Relaxed structures from a DFT study of the reaction SiHCl3(g) → SiHCl2* + Cl* (dissociative adsorption) at two neighbouring rebonded atoms at a step's foot (bare Ge and bare Ge) on otherwise H-covered Si(001)-2×1 with rebonded SB steps

They can include metastable forms and reference structures, such as a clean host or a free molecule. Learned potentials proposed many of the starting structures, and made any amorphous part.

A slab (Cl3Ge2H91Si203), relaxed in r2SCAN+rVV10 with the first 128 atoms held:
299
Lattice="15.3748 0 0 0 30.7495 0 0 0 25" pbc="T T F"
H 1.922 0.789 6
H 5.766 0.789 6
H 9.609 0.789 6
H 13.453 0.789 6
H 1.922 3.055 6
H 5.766 3.055 6
H 9.609 3.055 6
H 13.453 3.055 6
H 1.922 4.633 6
H 5.766 4.633 6
H 9.609 4.633 6
H 13.453 4.633 6
H 1.922 6.899 6
H 5.766 6.899 6
H 9.609 6.899 6
H 13.453 6.899 6
H 1.922 8.476 6
H 5.766 8.476 6
H 9.609 8.476 6
H 13.453 8.476 6
H 1.922 10.742 6
H 5.766 10.742 6
H 9.609 10.742 6
H 13.453 10.742 6
H 1.922 12.32 6
H 5.766 12.32 6
H 9.609 12.32 6
H 13.453 12.32 6
H 1.922 14.586 6
H 5.766 14.586 6
H 9.609 14.586 6
H 13.453 14.586 6
H 1.922 16.164 6
H 5.766 16.164 6
H 9.609 16.164 6
H 13.453 16.164 6
H 1.922 18.43 6
H 5.766 18.43 6
H 9.609 18.43 6
H 13.453 18.43 6
H 1.922 20.007 6
H 5.766 20.007 6
H 9.609 20.007 6
H 13.453 20.007 6
H 1.922 22.273 6
H 5.766 22.273 6
H 9.609 22.273 6
H 13.453 22.273 6
H 1.922 23.851 6
H 5.766 23.851 6
H 9.609 23.851 6
H 13.453 23.851 6
H 1.922 26.117 6
H 5.766 26.117 6
H 9.609 26.117 6
H 13.453 26.117 6
H 1.922 27.695 6
H 5.766 27.695 6
H 9.609 27.695 6
H 13.453 27.695 6
H 1.922 29.961 6
H 5.766 29.961 6
H 9.609 29.961 6
H 13.453 29.961 6
Si 1.922 1.922 6.968
Si 5.766 1.922 6.968
Si 9.609 1.922 6.968
Si 13.453 1.922 6.968
Si 1.922 5.766 6.968
Si 5.766 5.766 6.968
Si 9.609 5.766 6.968
Si 13.453 5.766 6.968
Si 1.922 9.609 6.968
Si 5.766 9.609 6.968
Si 9.609 9.609 6.968
Si 13.453 9.609 6.968
Si 1.922 13.453 6.968
Si 5.766 13.453 6.968
Si 9.609 13.453 6.968
Si 13.453 13.453 6.968
Si 1.922 17.297 6.968
Si 5.766 17.297 6.968
Si 9.609 17.297 6.968
Si 13.453 17.297 6.968
Si 1.922 21.14 6.968
Si 5.766 21.14 6.968
Si 9.609 21.14 6.968
Si 13.453 21.14 6.968
Si 1.922 24.984 6.968
Si 5.766 24.984 6.968
Si 9.609 24.984 6.968
Si 13.453 24.984 6.968
Si 1.922 28.828 6.968
Si 5.766 28.828 6.968
Si 9.609 28.828 6.968
Si 13.453 28.828 6.968
Si 0 1.922 8.327
Si 3.844 1.922 8.327
Si 7.687 1.922 8.327
Si 11.531 1.922 8.327
Si 0 5.766 8.327
Si 3.844 5.766 8.327
Si 7.687 5.766 8.327
Si 11.531 5.766 8.327
Si 0 9.609 8.327
Si 3.844 9.609 8.327
Si 7.687 9.609 8.327
Si 11.531 9.609 8.327
Si 0 13.453 8.327
Si 3.844 13.453 8.327
Si 7.687 13.453 8.327
Si 11.531 13.453 8.327
Si 0 17.297 8.327
Si 3.844 17.297 8.327
Si 7.687 17.297 8.327
Si 11.531 17.297 8.327
Si 0 21.14 8.327
Si 3.844 21.14 8.327
Si 7.687 21.14 8.327
Si 11.531 21.14 8.327
Si 0 24.984 8.327
Si 3.844 24.984 8.327
Si 7.687 24.984 8.327
Si 11.531 24.984 8.327
Si 0 28.828 8.327
Si 3.844 28.828 8.327
Si 7.687 28.828 8.327
Si 11.531 28.828 8.327
Si 0.001 3.844 9.631
Si 3.845 3.843 9.629
Si 7.684 3.843 9.628
Si 11.531 3.844 9.631
Si 3.881 11.528 9.62
Si 7.66 11.525 9.625
Si 11.533 11.527 9.621
Si 15.365 11.524 9.618
Si 3.863 26.911 9.615
Si 7.667 26.911 9.615
Si 11.551 26.911 9.615
Si 15.356 26.911 9.615
Si 3.875 15.38 9.669
Si 7.656 15.383 9.668
Si 11.553 15.382 9.668
Si 15.358 15.383 9.666
Si 3.877 19.219 9.709
Si 7.653 19.22 9.709
Si 11.564 19.22 9.71
Si 15.343 19.219 9.711
Si 3.868 23.057 9.668
Si 7.662 23.057 9.668
Si 11.556 23.057 9.668
Si 15.35 23.057 9.669
Si 0.007 7.712 9.79
Si 3.851 7.716 9.794
Si 7.672 7.712 9.792
Si 11.528 7.716 9.792
Si 0 30.718 9.792
Si 3.847 30.719 9.793
Si 7.683 30.718 9.792
Si 11.533 30.718 9.793
Si 1.924 3.841 10.943
Si 5.765 3.846 10.947
Si 9.606 3.837 10.94
Si 13.454 3.839 10.947
Si 1.934 11.497 10.868
Si 9.602 11.508 10.903
Si 9.602 15.392 10.948
Si 1.922 26.939 10.869
Si 9.609 26.94 10.868
Si 5.774 11.566 10.987
Si 13.443 11.593 10.954
Si 1.928 15.382 10.952
Si 1.923 19.219 11.006
Si 9.608 19.226 11.003
Si 1.922 23.056 10.953
Si 9.609 23.06 10.95
Si 5.765 26.858 10.957
Si 13.453 26.857 10.957
Si 5.767 15.416 11.082
Si 13.458 15.448 11.06
Si 5.765 23.011 11.072
Si 13.453 23.011 11.072
Si 9.603 7.749 11.222
Si 13.457 7.748 11.229
Si 1.925 7.757 11.234
Si 5.764 19.22 11.172
Si 13.454 19.225 11.173
Si 1.924 30.677 11.232
Si 5.765 30.659 11.245
Si 9.605 30.673 11.228
Si 13.456 30.652 11.239
Si 5.759 7.798 11.256
Si 1.939 13.394 12.159
Si 9.56 13.423 12.18
Si 1.922 25.043 12.161
Si 9.609 25.046 12.16
Si 13.475 13.497 12.329
Si 1.925 17.27 12.304
Si 9.602 17.281 12.302
Si 1.922 21.169 12.304
Si 9.608 21.175 12.302
Si 5.765 24.968 12.337
Si 13.453 24.968 12.338
Si 1.926 2.006 12.425
Si 5.765 2.003 12.425
Si 9.601 1.999 12.42
Si 13.459 1.991 12.419
Si 1.926 5.675 12.426
Si 5.765 5.692 12.421
Si 9.602 5.67 12.423
Si 13.457 5.672 12.445
Si 5.795 13.464 12.359
Si 1.934 9.848 12.524
Si 9.406 9.807 12.533
Si 13.519 9.84 12.535
Si 1.922 28.587 12.525
Si 9.608 28.588 12.523
Si 5.822 9.878 12.591
Si 5.766 17.274 12.552
Si 13.456 17.282 12.557
Si 5.765 21.167 12.554
Si 13.454 21.17 12.556
Si 5.765 28.559 12.558
Si 13.454 28.556 12.558
Ge 11.442 10.745 13.397
Si 11.466 13.277 13.528
Si 0.002 2.625 13.639
Si 3.846 2.638 13.641
Si 7.685 2.637 13.642
Si 11.531 2.604 13.624
Si 0.01 5.035 13.645
Si 3.849 5.049 13.64
Si 7.681 5.049 13.642
Si 11.522 5.006 13.624
Si 0.076 13.148 13.564
Si 3.796 13.122 13.567
Si 7.751 13.114 13.637
Si 0.063 25.304 13.567
Si 3.782 25.304 13.567
Si 7.749 25.308 13.566
Si 11.469 25.308 13.566
Si 3.842 10.615 13.726
Si 0.047 10.656 13.735
Si 0.024 27.802 13.736
Si 3.82 27.802 13.736
Si 7.711 27.805 13.735
Si 11.507 27.805 13.735
Si 0.119 17.185 13.804
Si 3.732 17.18 13.803
Si 7.799 17.204 13.805
Si 11.412 17.214 13.798
Si 0.117 21.258 13.804
Si 3.729 21.257 13.803
Si 7.802 21.27 13.802
Si 11.415 21.271 13.801
Ge 7.672 10.483 14.174
H 10.737 7.891 14.67
Si 0.722 15.075 14.903
Si 3.143 15.061 14.896
Si 8.369 15.096 14.898
Si 10.787 15.136 14.926
Si 0.713 23.371 14.901
Si 3.133 23.37 14.901
Si 8.398 23.379 14.9
Si 10.818 23.38 14.901
H 0.001 2.099 15.036
H 3.844 2.11 15.039
H 7.69 2.109 15.039
H 11.529 2.094 15.028
H 0.027 5.548 15.047
H 11.501 5.47 15.045
H 3.843 5.574 15.038
H 7.694 5.578 15.04
Si 0.717 19.222 14.981
Si 3.132 19.218 14.98
Si 8.397 19.238 14.979
Si 10.812 19.242 14.982
H 3.794 10.138 15.141
H 0.028 10.158 15.141
H 0.039 28.294 15.145
H 3.804 28.294 15.146
H 7.727 28.297 15.145
H 11.492 28.298 15.144
Cl 13.341 7.724 15.935
Si 11.368 8.185 15.962
Cl 11.225 10.222 16.25
H 0.231 15.067 16.314
H 3.62 15.069 16.312
H 7.907 15.126 16.32
H 11.31 15.102 16.325
H 0.228 23.371 16.314
H 3.618 23.37 16.314
H 7.912 23.377 16.313
H 11.304 23.377 16.314
H 0.223 19.22 16.391
H 3.624 19.22 16.39
H 7.905 19.237 16.389
H 11.311 19.234 16.39
Cl 10.42 7.249 17.478

A slab (Cl3Ge2H91Si203), relaxed in r2SCAN+rVV10 with the first 128 atoms held:
299
Lattice="15.3748 0 0 0 30.7495 0 0 0 25" pbc="T T F"
H 1.922 0.789 6
H 5.766 0.789 6
H 9.609 0.789 6
H 13.453 0.789 6
H 1.922 3.055 6
H 5.766 3.055 6
H 9.609 3.055 6
H 13.453 3.055 6
H 1.922 4.633 6
H 5.766 4.633 6
H 9.609 4.633 6
H 13.453 4.633 6
H 1.922 6.899 6
H 5.766 6.899 6
H 9.609 6.899 6
H 13.453 6.899 6
H 1.922 8.476 6
H 5.766 8.476 6
H 9.609 8.476 6
H 13.453 8.476 6
H 1.922 10.742 6
H 5.766 10.742 6
H 9.609 10.742 6
H 13.453 10.742 6
H 1.922 12.32 6
H 5.766 12.32 6
H 9.609 12.32 6
H 13.453 12.32 6
H 1.922 14.586 6
H 5.766 14.586 6
H 9.609 14.586 6
H 13.453 14.586 6
H 1.922 16.164 6
H 5.766 16.164 6
H 9.609 16.164 6
H 13.453 16.164 6
H 1.922 18.43 6
H 5.766 18.43 6
H 9.609 18.43 6
H 13.453 18.43 6
H 1.922 20.007 6
H 5.766 20.007 6
H 9.609 20.007 6
H 13.453 20.007 6
H 1.922 22.273 6
H 5.766 22.273 6
H 9.609 22.273 6
H 13.453 22.273 6
H 1.922 23.851 6
H 5.766 23.851 6
H 9.609 23.851 6
H 13.453 23.851 6
H 1.922 26.117 6
H 5.766 26.117 6
H 9.609 26.117 6
H 13.453 26.117 6
H 1.922 27.695 6
H 5.766 27.695 6
H 9.609 27.695 6
H 13.453 27.695 6
H 1.922 29.961 6
H 5.766 29.961 6
H 9.609 29.961 6
H 13.453 29.961 6
Si 1.922 1.922 6.968
Si 5.766 1.922 6.968
Si 9.609 1.922 6.968
Si 13.453 1.922 6.968
Si 1.922 5.766 6.968
Si 5.766 5.766 6.968
Si 9.609 5.766 6.968
Si 13.453 5.766 6.968
Si 1.922 9.609 6.968
Si 5.766 9.609 6.968
Si 9.609 9.609 6.968
Si 13.453 9.609 6.968
Si 1.922 13.453 6.968
Si 5.766 13.453 6.968
Si 9.609 13.453 6.968
Si 13.453 13.453 6.968
Si 1.922 17.297 6.968
Si 5.766 17.297 6.968
Si 9.609 17.297 6.968
Si 13.453 17.297 6.968
Si 1.922 21.14 6.968
Si 5.766 21.14 6.968
Si 9.609 21.14 6.968
Si 13.453 21.14 6.968
Si 1.922 24.984 6.968
Si 5.766 24.984 6.968
Si 9.609 24.984 6.968
Si 13.453 24.984 6.968
Si 1.922 28.828 6.968
Si 5.766 28.828 6.968
Si 9.609 28.828 6.968
Si 13.453 28.828 6.968
Si 0 1.922 8.327
Si 3.844 1.922 8.327
Si 7.687 1.922 8.327
Si 11.531 1.922 8.327
Si 0 5.766 8.327
Si 3.844 5.766 8.327
Si 7.687 5.766 8.327
Si 11.531 5.766 8.327
Si 0 9.609 8.327
Si 3.844 9.609 8.327
Si 7.687 9.609 8.327
Si 11.531 9.609 8.327
Si 0 13.453 8.327
Si 3.844 13.453 8.327
Si 7.687 13.453 8.327
Si 11.531 13.453 8.327
Si 0 17.297 8.327
Si 3.844 17.297 8.327
Si 7.687 17.297 8.327
Si 11.531 17.297 8.327
Si 0 21.14 8.327
Si 3.844 21.14 8.327
Si 7.687 21.14 8.327
Si 11.531 21.14 8.327
Si 0 24.984 8.327
Si 3.844 24.984 8.327
Si 7.687 24.984 8.327
Si 11.531 24.984 8.327
Si 0 28.828 8.327
Si 3.844 28.828 8.327
Si 7.687 28.828 8.327
Si 11.531 28.828 8.327
Si 0.001 3.843 9.629
Si 3.844 3.843 9.63
Si 7.688 3.844 9.63
Si 11.531 3.843 9.63
Si 3.866 11.528 9.616
Si 7.673 11.525 9.625
Si 11.544 11.525 9.625
Si 15.354 11.528 9.614
Si 3.863 26.911 9.615
Si 7.668 26.911 9.615
Si 11.551 26.911 9.615
Si 15.355 26.911 9.615
Si 3.867 15.382 9.667
Si 7.661 15.382 9.669
Si 11.557 15.382 9.669
Si 15.351 15.382 9.667
Si 3.876 19.219 9.71
Si 7.654 19.219 9.71
Si 11.565 19.219 9.71
Si 15.342 19.219 9.71
Si 3.868 23.057 9.668
Si 7.662 23.057 9.668
Si 11.556 23.057 9.668
Si 15.35 23.057 9.668
Si 0.003 7.713 9.788
Si 3.841 7.714 9.788
Si 7.683 7.715 9.792
Si 11.535 7.715 9.792
Si 3.846 30.719 9.794
Si 7.685 30.719 9.794
Si 11.533 30.719 9.794
Si 15.373 30.719 9.794
Si 1.922 3.842 10.944
Si 5.766 3.84 10.944
Si 9.61 3.841 10.947
Si 13.454 3.84 10.943
Si 1.922 11.497 10.865
Si 9.608 11.497 10.904
Si 1.922 26.94 10.869
Si 9.609 26.941 10.868
Si 5.771 11.58 10.964
Si 13.449 11.58 10.961
Si 1.922 15.381 10.953
Si 9.609 15.389 10.953
Si 1.922 19.219 11.006
Si 9.609 19.224 11.004
Si 1.922 23.056 10.953
Si 9.609 23.06 10.951
Si 5.765 26.858 10.957
Si 13.453 26.858 10.957
Si 5.763 15.431 11.072
Si 13.456 15.432 11.071
Si 5.765 23.011 11.072
Si 13.453 23.011 11.072
Si 9.609 7.74 11.228
Si 1.922 7.754 11.232
Si 5.758 7.767 11.235
Si 13.461 7.766 11.234
Si 5.765 19.221 11.174
Si 13.454 19.221 11.173
Si 1.922 30.678 11.234
Si 5.765 30.658 11.244
Si 9.609 30.679 11.233
Si 13.454 30.658 11.244
Si 1.922 13.392 12.159
Si 9.608 13.411 12.177
Si 1.922 25.043 12.161
Si 9.609 25.046 12.16
Si 5.761 13.476 12.341
Si 13.459 13.477 12.339
Si 1.922 17.269 12.304
Si 9.61 17.278 12.304
Si 1.922 21.168 12.304
Si 9.609 21.173 12.302
Si 5.766 24.968 12.338
Si 13.453 24.968 12.338
Si 1.922 2.008 12.428
Si 5.765 2.001 12.426
Si 9.609 2.007 12.429
Si 13.454 2 12.425
Si 1.922 5.676 12.428
Si 5.764 5.68 12.425
Si 9.61 5.672 12.435
Si 13.455 5.679 12.424
Si 1.921 9.846 12.518
Si 9.603 9.804 12.528
Si 5.729 9.855 12.542
Si 13.489 9.855 12.538
Si 1.922 28.588 12.525
Si 9.609 28.589 12.524
Si 5.765 17.276 12.556
Si 13.454 17.276 12.556
Si 5.765 21.168 12.555
Si 13.454 21.168 12.555
Si 5.765 28.558 12.559
Si 13.454 28.558 12.559
Si -0.001 2.635 13.641
Si 3.845 2.636 13.642
Si 7.685 2.635 13.642
Si 11.534 2.634 13.641
Si -0.001 5.046 13.641
Si 3.845 5.047 13.642
Si 7.683 5.046 13.643
Si 11.537 5.044 13.644
Si 0.065 13.131 13.568
Si 3.778 13.129 13.568
Si 7.745 13.196 13.575
Si 11.474 13.196 13.57
Si 0.063 25.304 13.567
Si 3.781 25.304 13.567
Si 7.75 25.308 13.566
Si 11.469 25.308 13.566
Si 0.033 10.629 13.728
Si 3.808 10.628 13.729
Ge 11.526 10.629 13.747
Si 0.024 27.802 13.736
Si 3.82 27.802 13.736
Si 7.711 27.805 13.735
Si 11.507 27.805 13.735
Ge 7.689 10.624 13.77
Si 0.116 17.181 13.804
Si 3.728 17.18 13.805
Si 7.803 17.204 13.805
Si 11.416 17.203 13.805
Si 0.116 21.257 13.804
Si 3.728 21.257 13.804
Si 7.803 21.268 13.802
Si 11.416 21.268 13.802
Si 0.712 15.066 14.901
Si 3.132 15.065 14.901
Si 8.4 15.108 14.916
Si 10.821 15.106 14.915
Si 0.712 23.37 14.901
Si 3.132 23.37 14.901
Si 8.399 23.378 14.9
Si 10.82 23.378 14.901
H 0 2.109 15.039
H 3.844 2.109 15.039
H 7.686 2.109 15.039
H 11.534 2.108 15.038
H -0.001 5.573 15.039
H 3.845 5.574 15.039
H 7.677 5.567 15.042
H 11.544 5.562 15.044
Si 0.715 19.219 14.981
Si 3.129 19.219 14.981
Si 8.402 19.237 14.981
Si 10.817 19.237 14.981
H 0.042 10.134 15.137
H 3.796 10.133 15.138
H 0.039 28.294 15.146
H 3.804 28.294 15.146
H 7.727 28.296 15.145
H 11.492 28.296 15.145
Cl 9.566 8.056 15.99
H 0.227 15.066 16.314
H 3.616 15.066 16.314
H 7.908 15.104 16.326
H 11.313 15.102 16.326
H 0.227 23.37 16.314
H 3.617 23.37 16.314
H 7.913 23.375 16.313
H 11.305 23.375 16.313
H 0.221 19.219 16.391
H 3.623 19.219 16.391
H 7.907 19.233 16.391
H 11.312 19.233 16.391
H 11.944 9.522 16.711
Cl 9.643 11.255 16.915
Si 10.54 9.438 17.124
Cl 10.43 8.877 19.073

A slab (Cl3Ge2H91Si203), relaxed in r2SCAN+rVV10 with the first 128 atoms held:
299
Lattice="15.3748 0 0 0 30.7495 0 0 0 25" pbc="T T F"
H 1.922 0.789 6
H 5.766 0.789 6
H 9.609 0.789 6
H 13.453 0.789 6
H 1.922 3.055 6
H 5.766 3.055 6
H 9.609 3.055 6
H 13.453 3.055 6
H 1.922 4.633 6
H 5.766 4.633 6
H 9.609 4.633 6
H 13.453 4.633 6
H 1.922 6.899 6
H 5.766 6.899 6
H 9.609 6.899 6
H 13.453 6.899 6
H 1.922 8.476 6
H 5.766 8.476 6
H 9.609 8.476 6
H 13.453 8.476 6
H 1.922 10.742 6
H 5.766 10.742 6
H 9.609 10.742 6
H 13.453 10.742 6
H 1.922 12.32 6
H 5.766 12.32 6
H 9.609 12.32 6
H 13.453 12.32 6
H 1.922 14.586 6
H 5.766 14.586 6
H 9.609 14.586 6
H 13.453 14.586 6
H 1.922 16.164 6
H 5.766 16.164 6
H 9.609 16.164 6
H 13.453 16.164 6
H 1.922 18.43 6
H 5.766 18.43 6
H 9.609 18.43 6
H 13.453 18.43 6
H 1.922 20.007 6
H 5.766 20.007 6
H 9.609 20.007 6
H 13.453 20.007 6
H 1.922 22.273 6
H 5.766 22.273 6
H 9.609 22.273 6
H 13.453 22.273 6
H 1.922 23.851 6
H 5.766 23.851 6
H 9.609 23.851 6
H 13.453 23.851 6
H 1.922 26.117 6
H 5.766 26.117 6
H 9.609 26.117 6
H 13.453 26.117 6
H 1.922 27.695 6
H 5.766 27.695 6
H 9.609 27.695 6
H 13.453 27.695 6
H 1.922 29.961 6
H 5.766 29.961 6
H 9.609 29.961 6
H 13.453 29.961 6
Si 1.922 1.922 6.968
Si 5.766 1.922 6.968
Si 9.609 1.922 6.968
Si 13.453 1.922 6.968
Si 1.922 5.766 6.968
Si 5.766 5.766 6.968
Si 9.609 5.766 6.968
Si 13.453 5.766 6.968
Si 1.922 9.609 6.968
Si 5.766 9.609 6.968
Si 9.609 9.609 6.968
Si 13.453 9.609 6.968
Si 1.922 13.453 6.968
Si 5.766 13.453 6.968
Si 9.609 13.453 6.968
Si 13.453 13.453 6.968
Si 1.922 17.297 6.968
Si 5.766 17.297 6.968
Si 9.609 17.297 6.968
Si 13.453 17.297 6.968
Si 1.922 21.14 6.968
Si 5.766 21.14 6.968
Si 9.609 21.14 6.968
Si 13.453 21.14 6.968
Si 1.922 24.984 6.968
Si 5.766 24.984 6.968
Si 9.609 24.984 6.968
Si 13.453 24.984 6.968
Si 1.922 28.828 6.968
Si 5.766 28.828 6.968
Si 9.609 28.828 6.968
Si 13.453 28.828 6.968
Si 0 1.922 8.327
Si 3.844 1.922 8.327
Si 7.687 1.922 8.327
Si 11.531 1.922 8.327
Si 0 5.766 8.327
Si 3.844 5.766 8.327
Si 7.687 5.766 8.327
Si 11.531 5.766 8.327
Si 0 9.609 8.327
Si 3.844 9.609 8.327
Si 7.687 9.609 8.327
Si 11.531 9.609 8.327
Si 0 13.453 8.327
Si 3.844 13.453 8.327
Si 7.687 13.453 8.327
Si 11.531 13.453 8.327
Si 0 17.297 8.327
Si 3.844 17.297 8.327
Si 7.687 17.297 8.327
Si 11.531 17.297 8.327
Si 0 21.14 8.327
Si 3.844 21.14 8.327
Si 7.687 21.14 8.327
Si 11.531 21.14 8.327
Si 0 24.984 8.327
Si 3.844 24.984 8.327
Si 7.687 24.984 8.327
Si 11.531 24.984 8.327
Si 0 28.828 8.327
Si 3.844 28.828 8.327
Si 7.687 28.828 8.327
Si 11.531 28.828 8.327
Si 0.001 3.843 9.63
Si 3.844 3.843 9.629
Si 7.685 3.843 9.629
Si 11.53 3.843 9.63
Si 3.879 11.529 9.616
Si 7.67 11.52 9.635
Si 11.533 11.526 9.623
Si 15.368 11.525 9.615
Si 3.863 26.911 9.615
Si 7.668 26.911 9.615
Si 11.551 26.911 9.615
Si 15.355 26.911 9.616
Si 3.873 15.382 9.667
Si 7.658 15.383 9.67
Si 11.554 15.382 9.669
Si 15.356 15.383 9.667
Si 3.877 19.219 9.71
Si 7.652 19.22 9.709
Si 11.564 19.22 9.711
Si 15.343 19.219 9.711
Si 3.868 23.057 9.668
Si 7.662 23.057 9.668
Si 11.556 23.057 9.668
Si 15.35 23.057 9.669
Si 0.009 7.712 9.784
Si 3.847 7.715 9.79
Si 7.67 7.712 9.79
Si 11.526 7.715 9.788
Si 3.846 30.719 9.794
Si 7.685 30.719 9.794
Si 11.533 30.719 9.795
Si 15.373 30.719 9.795
Si 1.923 3.843 10.944
Si 5.764 3.845 10.945
Si 9.607 3.837 10.942
Si 13.453 3.839 10.942
Si 1.935 11.498 10.867
Si 9.616 11.5 10.93
Si 13.445 11.598 10.947
Si 1.922 26.94 10.869
Si 9.609 26.942 10.868
Si 5.772 11.571 10.977
Si 1.927 15.382 10.953
Si 9.607 15.393 10.952
Si 1.923 19.22 11.006
Si 9.608 19.226 11.002
Si 1.922 23.057 10.953
Si 9.609 23.061 10.95
Si 5.765 26.859 10.957
Si 13.453 26.859 10.957
Si 5.764 15.422 11.078
Si 13.457 15.447 11.064
Si 5.765 23.012 11.072
Si 13.453 23.012 11.072
Si 9.6 7.739 11.22
Si 13.459 7.749 11.215
Si 1.923 7.756 11.232
Si 5.754 7.791 11.247
Si 5.764 19.221 11.173
Si 13.454 19.225 11.173
Si 1.922 30.679 11.234
Si 5.765 30.66 11.245
Si 9.609 30.679 11.234
Si 13.453 30.659 11.245
Si 1.936 13.394 12.159
Si 9.567 13.425 12.189
Si 1.922 25.044 12.161
Si 9.609 25.047 12.16
Si 5.787 13.469 12.349
Si 13.471 13.494 12.331
Si 1.925 17.27 12.304
Si 9.603 17.283 12.304
Si 1.922 21.169 12.304
Si 9.608 21.176 12.302
Si 5.766 24.969 12.337
Si 13.453 24.969 12.338
Si 1.922 2.009 12.428
Si 5.764 2.004 12.425
Si 9.607 2.008 12.429
Si 13.452 2.002 12.427
Si 1.923 5.677 12.428
Si 5.763 5.69 12.419
Si 9.602 5.669 12.423
Si 13.454 5.675 12.426
Si 1.927 9.847 12.521
Si 13.51 9.837 12.516
Si 1.922 28.589 12.525
Si 9.609 28.59 12.524
Si 9.422 9.773 12.566
Si 5.795 9.874 12.568
Si 5.766 17.276 12.553
Si 13.455 17.283 12.558
Si 5.765 21.168 12.554
Si 13.454 21.17 12.556
Si 5.765 28.559 12.558
Si 13.453 28.559 12.559
Ge 11.449 10.713 13.411
Si 11.469 13.26 13.541
Si -0.001 2.637 13.642
Si 3.845 2.64 13.642
Si 7.683 2.64 13.641
Si 11.531 2.64 13.64
Si 0.001 5.047 13.642
Si 3.848 5.051 13.64
Si 7.679 5.051 13.64
Si 11.528 5.051 13.637
Si 0.074 13.145 13.564
Si 3.794 13.122 13.566
Si 7.742 13.135 13.62
Si 0.063 25.305 13.567
Si 3.782 25.304 13.567
Si 7.749 25.31 13.566
Si 11.469 25.309 13.566
Si 3.832 10.615 13.722
Si 0.035 10.65 13.726
Si 0.024 27.803 13.736
Si 3.82 27.803 13.736
Si 7.711 27.806 13.735
Si 11.507 27.806 13.735
Si 0.119 17.184 13.805
Si 3.731 17.181 13.804
Si 7.799 17.207 13.808
Si 11.413 17.214 13.801
Si 0.116 21.259 13.804
Si 3.729 21.258 13.804
Si 7.802 21.271 13.802
Si 11.415 21.271 13.801
Ge 7.641 10.509 14.111
Si 0.721 15.073 14.903
Si 3.142 15.061 14.896
Si 8.375 15.101 14.898
Si 10.794 15.135 14.928
Si 0.712 23.372 14.901
Si 3.133 23.371 14.901
Si 8.398 23.381 14.9
Si 10.819 23.381 14.901
H -0.001 2.111 15.04
H 3.844 2.113 15.039
H 7.685 2.113 15.039
H 11.531 2.118 15.04
H 3.845 5.577 15.038
H 7.686 5.578 15.037
H 11.529 5.581 15.033
H 15.372 5.576 15.039
Si 0.717 19.222 14.982
Si 3.132 19.219 14.98
Si 8.398 19.242 14.981
Si 10.813 19.244 14.983
H 0.012 10.144 15.13
H 3.799 10.136 15.137
H 0.04 28.295 15.146
H 3.804 28.295 15.146
H 7.727 28.297 15.145
H 11.491 28.297 15.145
H 0.231 15.066 16.314
H 3.621 15.067 16.312
H 7.906 15.114 16.319
H 11.311 15.109 16.328
H 0.228 23.371 16.314
H 3.617 23.37 16.314
H 7.912 23.377 16.313
H 11.305 23.377 16.313
H 0.222 19.22 16.391
H 3.624 19.22 16.39
H 7.905 19.239 16.39
H 11.312 19.236 16.39
H 6.938 12.293 16.638
Cl 9.806 11.976 16.825
Si 7.933 11.902 17.641
Cl 7.564 10.027 18.317
Cl 7.867 13.207 19.199
